Relaxed crystal structures

CuCoIn2Se5 (Cmcm), relaxed in r2SCAN+rVV10:
{"group": "Cmcm", "cell": {"a": 4.11, "b": 6.794, "c": 27.778}, "sites": [["Cu", "4a", 0, 0, 0], ["Co", "4c", 0, 0.4073, 0.25], ["In", "8f", 0, 0.0715, 0.1104], ["Se", "4c", 0, 0.7544, 0.25], ["Se", "8f", 0, 0.285, 0.5518], ["Se", "8f", 0, 0.412, 0.1617]]}

CuCoIn2Se5 (I-42d), relaxed in r2SCAN+rVV10:
{"group": "I-42d", "cell": {"a": 5.595, "c": 56.745}, "sites": [["Co", "4a", 0, 0, 0], ["Co", "4b", 0, 0, 0.5], ["In", "8c", 0, 0, 0.098], ["In", "8c", 0, 0, 0.2978], ["Cu", "8c", 0, 0, 0.4023], ["Se", "16e", 0.226, 0.2735, 0.0223], ["Se", "16e", 0.2349, 0.706, 0.0718], ["Se", "8d", 0.2859, 0.25, 0.125]]}

CuCoIn2Se5 (P21/c), relaxed in r2SCAN+rVV10:
{"group": "P2_1/c", "cell": {"a": 15.691, "b": 7.874, "c": 6.719, "beta": 91.06}, "sites": [["Se", "4e", -0.0039, 0.0908, 0.2914], ["Co", "4e", 0.0976, 0.1145, 0.5674], ["In", "4e", 0.1126, 0.62, 0.5853], ["Se", "4e", 0.1666, 0.1566, 0.8898], ["Se", "4e", 0.1896, 0.6066, 0.9397], ["In", "4e", 0.337, 0.1213, 0.9147], ["Cu", "4e", 0.3401, 0.6261, 0.9151], ["Se", "4e", 0.4053, 0.1123, 0.57], ["Se", "4e", 0.3942, 0.6414, 0.5945]]}

CuCoIn2Se5 (P-3), relaxed in r2SCAN+rVV10:
{"group": "P-3", "cell": {"a": 7.071, "c": 19.936}, "sites": [["Co", "1a", 0, 0, 0], ["Co", "3e", 0.5, 0, 0], ["Se", "2d", "2/3", "1/3", 0.0622], ["Se", "6g", 0.1734, 0.3469, 0.0661], ["Cu", "2d", "1/3", "2/3", 0.1366], ["Cu", "2c", 0, 0, 0.1261], ["Se", "2c", 0, 0, 0.2458], ["Se", "2d", "1/3", "2/3", 0.2525], ["Se", "2d", "2/3", "1/3", 0.2367], ["In", "6g", 0.3492, 0.0173, 0.3063], ["Se", "6g", 0.3192, 0.0036, 0.4323], ["In", "2d", "1/3", "2/3", 0.4984]]}

CuCoIn2Se5 (P1), relaxed in r2SCAN+rVV10:
{"group": "P1", "cell": {"a": 7.15, "b": 7.109, "c": 38.713, "alpha": 89.73, "beta": 90.98, "gamma": 120.14}, "sites": [["Co", "1a", 0, 0, 0], ["Cu", "1a", 0.3362, 0.668, 0.0174], ["In", "1a", 0.664, 0.3304, 0.9812], ["Se", "1a", 0.1533, 0.3001, 0.039], ["Se", "1a", 0.7063, 0.8513, 0.0388], ["Se", "1a", 0.1536, 0.8518, 0.0388], ["Se", "1a", 0.6714, 0.3335, 0.0459], ["Co", "1a", 0.8453, 0.6758, 0.0745], ["Co", "1a", 0.3343, 0.1654, 0.0745], ["Co", "1a", 0.8448, 0.1649, 0.0746], ["Se", "1a", 0.0125, 0.0038, 0.1063], ["Se", "1a", 0.5365, 0.0526, 0.1111], ["Se", "1a", 0.9602, 0.4774, 0.1117], ["Se", "1a", 0.5375, 0.4785, 0.1112], ["In", "1a", 0.3461, 0.6684, 0.1337], ["Se", "1a", -0.0117, -0.0198, 0.1986], ["Se", "1a", 0.3683, 0.6705, 0.2032], ["Se", "1a", 0.6779, 0.3555, 0.1984], ["In", "1a", 0.3442, 0.0188, 0.2228], ["In", "1a", -0.0012, 0.3241, 0.2226], ["Cu", "1a", 0.6985, 0.6671, 0.226], ["Se", "1a", 0.3303, -0.0046, 0.2907], ["Se", "1a", 0.0383, 0.3516, 0.2906], ["Se", "1a", 0.6814, 0.6381, 0.2874], ["In", "1a", 0.6855, -0.0136, 0.3044], ["Cu", "1a", 0.0103, 0.6632, 0.3067], ["Cu", "1a", 0.3558, 0.3342, 0.3069], ["Se", "1a", 0.7098, 0.0014, 0.3748], ["Se", "1a", 0.0244, 0.6909, 0.3703], ["Se", "1a", 0.3344, 0.3117, 0.3705], ["Cu", "1a", 0.0343, 0.0017, 0.3973], ["In", "1a", 0.3469, 0.6572, 0.3952], ["In", "1a", 0.6922, 0.3476, 0.395], ["Se", "1a", 0.0021, 0.0053, 0.4587], ["Se", "1a", 0.3614, 0.6515, 0.463], ["Se", "1a", 0.7136, 0.3585, 0.4628], ["In", "1a", 0.3474, 0.0052, 0.4757], ["Cu", "1a", 0.0279, 0.3332, 0.4788], ["Cu", "1a", 0.7018, 0.679, 0.4791], ["Se", "1a", 0.346, -0.0121, 0.5464], ["Se", "1a", 0.0358, 0.364, 0.5421], ["Se", "1a", 0.7257, 0.6778, 0.5424], ["In", "1a", 0.7119, 0.0123, 0.5667], ["Cu", "1a", 0.0267, 0.6616, 0.5696], ["In", "1a", 0.3735, 0.3562, 0.5668], ["Se", "1a", 0.7388, 0.0139, 0.6346], ["Se", "1a", 0.0428, 0.7114, 0.6306], ["Se", "1a", 0.3488, 0.3178, 0.6345], ["In", "1a", 0.367, 0.6816, 0.654], ["In", "1a", 0.7237, 0.3612, 0.6546], ["Se", "1a", 0.0659, 0.0225, 0.7157], ["Se", "1a", 0.3796, 0.7166, 0.7207], ["Se", "1a", 0.6847, 0.3249, 0.7214], ["In", "1a", 0.0529, 0.3431, 0.7418], ["In", "1a", 0.731, 0.7019, 0.7406], ["Se", "1a", 0.381, 0.9955, 0.8071], ["Se", "1a", 0.0591, 0.389, 0.8084], ["Se", "1a", 0.6778, 0.6834, 0.8069], ["In", "1a", 0.0494, 0.0236, 0.8238], ["Co", "1a", 0.3379, 0.7005, 0.8454], ["In", "1a", 0.654, 0.3358, 0.8489], ["Se", "1a", 0.4796, 0.9619, 0.8891], ["Se", "1a", 0.0248, 0.527, 0.8861], ["Se", "1a", 0.4542, 0.5121, 0.8852], ["Se", "1a", -0.0101, -0.0023, 0.8907], ["Co", "1a", 0.1537, 0.3341, 0.9214], ["Co", "1a", 0.6539, 0.8236, 0.9223], ["Co", "1a", 0.1622, 0.834, 0.9224], ["Se", "1a", 0.3266, 0.6641, 0.9546], ["Se", "1a", 0.8551, 0.7128, 0.9578], ["Se", "1a", 0.2797, 0.1461, 0.9574], ["Se", "1a", 0.8509, 0.137, 0.9576]]}

CuCoIn2Se5 (P1), relaxed in r2SCAN+rVV10:
{"group": "P1", "cell": {"a": 7.116, "b": 7.103, "c": 38.092, "alpha": 89.84, "beta": 90.24, "gamma": 119.96}, "sites": [["Co", "1a", 0, 0, 0], ["Cu", "1a", 0.3351, 0.667, 0.0178], ["In", "1a", 0.6663, 0.332, 0.9825], ["Se", "1a", 0.1473, 0.2986, 0.0394], ["Se", "1a", 0.7037, 0.8497, 0.0395], ["Se", "1a", 0.1523, 0.8522, 0.0395], ["Se", "1a", 0.667, 0.3316, 0.049], ["Co", "1a", 0.841, 0.6717, 0.0769], ["Co", "1a", 0.3282, 0.166, 0.0768], ["Co", "1a", 0.8344, 0.1607, 0.0774], ["Se", "1a", 0.0027, 0.0001, 0.1083], ["Se", "1a", 0.498, 0.0091, 0.1116], ["Se", "1a", 0.9877, 0.4845, 0.112], ["Se", "1a", 0.5133, 0.504, 0.1097], ["In", "1a", 0.3371, 0.6614, 0.1551], ["In", "1a", 0.6599, 0.3359, 0.1586], ["In", "1a", 0.0223, 0.0216, 0.1774], ["Se", "1a", 0.6692, 0.0089, 0.2005], ["Se", "1a", 0.0144, 0.6693, 0.2003], ["Se", "1a", 0.3599, 0.3613, 0.2028], ["In", "1a", 0.6947, 0.0336, 0.2694], ["In", "1a", 0.0349, 0.6924, 0.2693], ["Cu", "1a", 0.3471, 0.3463, 0.2655], ["Se", "1a", 0.3599, 0.0477, 0.2936], ["Se", "1a", 0.0502, 0.3576, 0.2938], ["Se", "1a", 0.6694, 0.6669, 0.2897], ["Cu", "1a", 0.3571, 0.027, 0.3583], ["Cu", "1a", 0.0311, 0.3533, 0.3585], ["In", "1a", 0.7034, 0.6994, 0.3623], ["Se", "1a", 0.0532, 0.0483, 0.3782], ["Se", "1a", 0.3411, 0.6926, 0.3748], ["Se", "1a", 0.697, 0.3361, 0.3747], ["Cu", "1a", 0.0239, 0.0171, 0.4409], ["In", "1a", 0.3535, 0.6834, 0.4449], ["In", "1a", 0.6902, 0.3469, 0.4449], ["Se", "1a", 0.7126, 0.0136, 0.4667], ["Se", "1a", 0.0211, 0.705, 0.4667], ["Se", "1a", 0.336, 0.3283, 0.4663], ["Se", "1a", 0.3403, 0.02, 0.5436], ["Se", "1a", 0.0306, 0.3307, 0.5434], ["Se", "1a", 0.7135, 0.7043, 0.5434], ["Cu", "1a", 0.026, 0.0157, 0.5682], ["In", "1a", 0.3617, 0.6869, 0.5662], ["In", "1a", 0.6981, 0.3514, 0.5657], ["Se", "1a", 1.0008, 0.9887, 0.6305], ["Se", "1a", 0.3607, 0.7021, 0.6355], ["Se", "1a", 0.7162, 0.3488, 0.635], ["Cu", "1a", 0.7048, 0.0146, 0.6539], ["Cu", "1a", 0.0252, 0.6883, 0.6539], ["In", "1a", 0.3509, 0.3363, 0.6499], ["Se", "1a", 0.6675, 0.0244, 0.7168], ["Se", "1a", 0.0655, 0.7275, 0.717], ["Se", "1a", 0.3613, 0.3199, 0.72], ["In", "1a", 0.0257, 0.3612, 0.7359], ["In", "1a", 0.7021, 0.6938, 0.7353], ["Se", "1a", 0.3728, 0.983, 0.8045], ["Se", "1a", 0.0533, 0.3821, 0.806], ["Se", "1a", 0.6671, 0.6796, 0.8053], ["In", "1a", 0.0416, 0.0163, 0.821], ["Co", "1a", 0.345, 0.6924, 0.8438], ["In", "1a", 0.6704, 0.3361, 0.8422], ["Se", "1a", 0.4918, 0.964, 0.8867], ["Se", "1a", 0.0367, 0.5334, 0.8852], ["Se", "1a", 0.4638, 0.5105, 0.8843], ["Se", "1a", -0.0016, 0.0008, 0.8898], ["Co", "1a", 0.1603, 0.3374, 0.9211], ["Co", "1a", 0.6596, 0.8239, 0.9214], ["Co", "1a", 0.1717, 0.8372, 0.9217], ["Se", "1a", 0.3317, 0.6656, 0.9543], ["Se", "1a", 0.8601, 0.7132, 0.9578], ["Se", "1a", 0.285, 0.1481, 0.9575], ["Se", "1a", 0.8519, 0.1374, 0.9575]]}

CuCoIn2Se5 (Pm), relaxed in r2SCAN+rVV10:
{"group": "Pm", "cell": {"a": 6.858, "b": 3.961, "c": 15.943, "beta": 89.74}, "sites": [["Se", "1a", 0.015, 0, 0], ["Se", "1b", 0.4626, 0.5, 0.0111], ["Co", "1a", 0.326, 0, 0.07], ["In", "1b", 0.8185, 0.5, 0.061], ["Se", "1a", 0.3304, 0, 0.2189], ["Se", "1b", 0.8266, 0.5, 0.2242], ["In", "1a", 0.6579, 0, 0.3204], ["In", "1b", 0.1658, 0.5, 0.3151], ["Se", "1a", -0.002, 0, 0.4085], ["Se", "1b", 0.4911, 0.5, 0.4122], ["Cu", "1a", 0.0047, 0, 0.558], ["Cu", "1b", 0.4887, 0.5, 0.5625], ["Se", "1a", 0.328, 0, 0.6094], ["Se", "1b", 0.8287, 0.5, 0.5961], ["Co", "1a", 0.3297, 0, 0.7563], ["In", "1b", 0.8305, 0.5, 0.7584], ["Se", "1a", 0.6404, 0, 0.8243], ["Se", "1b", 0.1883, 0.5, 0.8102]]}

CuCoIn2Se5 (Pc), relaxed in r2SCAN+rVV10:
{"group": "Pc", "cell": {"a": 15.971, "b": 7.933, "c": 6.841, "beta": 89.63}, "sites": [["Se", "2a", 0.01, 0.1016, 0.012], ["Se", "2a", 0.0013, 0.6437, 0.9811], ["Co", "2a", 0.0697, 0.1217, 0.3267], ["In", "2a", 0.0617, 0.6324, 0.3327], ["Se", "2a", 0.2182, 0.127, 0.3213], ["Se", "2a", 0.2245, 0.6221, 0.3229], ["In", "2a", 0.3141, 0.1208, 0.6523], ["In", "2a", 0.3209, 0.6296, 0.655], ["Se", "2a", 0.4102, 0.1214, -0.0165], ["Se", "2a", 0.4096, 0.6286, -0.0113], ["Cu", "2a", 0.56, 0.1198, -0.0142], ["Cu", "2a", 0.5592, 0.6323, -0.0203], ["Se", "2a", 0.6078, 0.1241, 0.3147], ["Se", "2a", 0.5959, 0.6249, 0.3179], ["Co", "2a", 0.7541, 0.1236, 0.3127], ["In", "2a", 0.7579, 0.6307, 0.3124], ["Se", "2a", 0.8097, 0.1021, 0.6288], ["Se", "2a", 0.8221, 0.6419, 0.6615]]}

CuCoIn2Se5 (P-1), relaxed in r2SCAN+rVV10:
{"group": "P-1", "cell": {"a": 7.046, "b": 7.047, "c": 19.79, "alpha": 81.4, "beta": 88.47, "gamma": 60.13}, "sites": [["Cu", "2i", 0.0563, 0.1769, 0.3162], ["Cu", "2i", 0.2844, 0.1423, 0.7204], ["Co", "2i", 0.2514, 0.7458, 0.5], ["Co", "2i", 0.2525, 0.2472, 0.5036], ["In", "2i", 0.0258, 0.9306, 0.1401], ["In", "2i", 0.3079, 0.4062, 0.8605], ["In", "2i", 0.3558, 0.2645, 0.1392], ["In", "2i", 0.3873, 0.5001, 0.332], ["Se", "2i", 0.0131, 0.6296, 0.0779], ["Se", "2i", 0.0355, 0.8849, 0.2703], ["Se", "2i", 0.0737, 0.1157, 0.4371], ["Se", "2i", 0.0833, 0.6027, 0.4377], ["Se", "2i", 0.2692, 0.478, 0.7305], ["Se", "2i", 0.3195, 0.7072, 0.9224], ["Se", "2i", 0.348, 0.9598, 0.0778], ["Se", "2i", 0.3731, 0.1867, 0.2694], ["Se", "2i", 0.4334, 0.8729, 0.5618], ["Se", "2i", 0.437, 0.3862, 0.565]]}
